Relaxed structures: R-3m KErTe2(0001) on R-3m Bi2Te2Se(0001)

2 cells of KErTe2(0001) on 2 of Bi2Te2Se(0001), with [11-20] along [1-210]; the film is strained by −2.8% and −2.8% in the plane and +2.3% along its normal. The learned potential PET-MAD placed the film on the substrate, for up to three pairs of terminations. DFT then relaxed up to 6 Å on each side of the interface, with the rest of the substrate held and the rest of the film rigid, and the same atoms of each slab alone.

The interface (12 Bi, 6 Er, 6 K, 6 Se and 24 Te atoms), relaxed in r2SCAN+rVV10:
54
Lattice="4.3063 0 0 0 7.4588 0 0 0 69.12" pbc="T T F"
Te 0.008 0.005 7.145
Te 2.162 3.734 7.145
Bi 2.159 1.248 8.9
Bi 0.006 4.977 8.9
Se 0.005 2.49 10.751
Se 2.158 6.219 10.751
Bi 0 0 12.587
Bi 2.153 3.729 12.587
Te 2.153 1.243 14.346
Te 0 4.973 14.346
Te 0 2.486 17.45
Te 2.153 6.216 17.45
Bi 0 0 19.209
Bi 2.153 3.729 19.209
Se 2.153 1.243 21.055
Se 0 4.973 21.055
Bi 0 2.486 22.902
Bi 2.153 6.216 22.902
Te 0 0 24.661
Te 2.153 3.729 24.661
Te 2.153 1.243 27.765
Te 0 4.973 27.765
Bi 0 2.486 29.524
Bi 2.153 6.216 29.524
Se 4.305 0.005 31.392
Se 2.152 3.727 31.395
Bi 2.152 1.252 33.191
Bi 4.304 4.927 33.199
Te 2.15 6.228 34.945
Te 4.304 2.465 34.977
K 4.293 4.982 37.601
Te 4.29 0.048 39.735
Te 2.138 3.686 39.764
Er 4.29 2.476 41.502
Er 2.137 6.229 41.461
Te 2.137 1.244 43.246
Te 4.29 4.973 43.246
K 4.289 0 45.637
K 2.136 3.729 45.637
Te 4.29 2.485 48.03
Te 2.136 6.214 48.03
Er 2.137 1.244 49.784
Er 4.29 4.974 49.784
Te 4.29 0.001 51.538
Te 2.137 3.73 51.538
K 4.289 2.486 53.929
K 2.136 6.215 53.929
Te 2.136 1.242 56.322
Te 4.29 4.971 56.322
Er 4.289 0.01 58.086
Er 2.136 3.714 58.12
Te 4.294 2.432 59.895
Te 2.137 6.27 59.886
K 4.291 4.958 61.927

The strained slab of R-3m KErTe2(0001) alone (6 Er, 6 K and 12 Te atoms), relaxed in r2SCAN+rVV10:
24
Lattice="4.3063 0 0 0 7.4588 0 0 0 38.4" pbc="T T F"
K 4.284 4.96 7.156
Te 4.283 0.035 9.158
Te 2.13 3.656 9.184
Er 4.283 2.451 10.946
Er 2.13 6.211 10.895
Te 2.13 1.222 12.664
Te 4.283 4.951 12.664
K 2.13 3.707 15.055
K 4.283 7.437 15.055
Te 4.283 2.463 17.448
Te 2.13 6.192 17.448
Er 2.13 1.222 19.202
Er 4.283 4.952 19.202
Te 2.13 3.708 20.957
Te 4.283 7.438 20.957
K 4.283 2.464 23.348
K 2.13 6.193 23.348
Te 2.13 1.22 25.741
Te 4.283 4.949 25.741
Er 2.129 3.692 27.538
Er 4.282 7.447 27.505
Te 4.287 2.41 29.313
Te 2.13 6.248 29.304
K 4.285 4.936 31.346
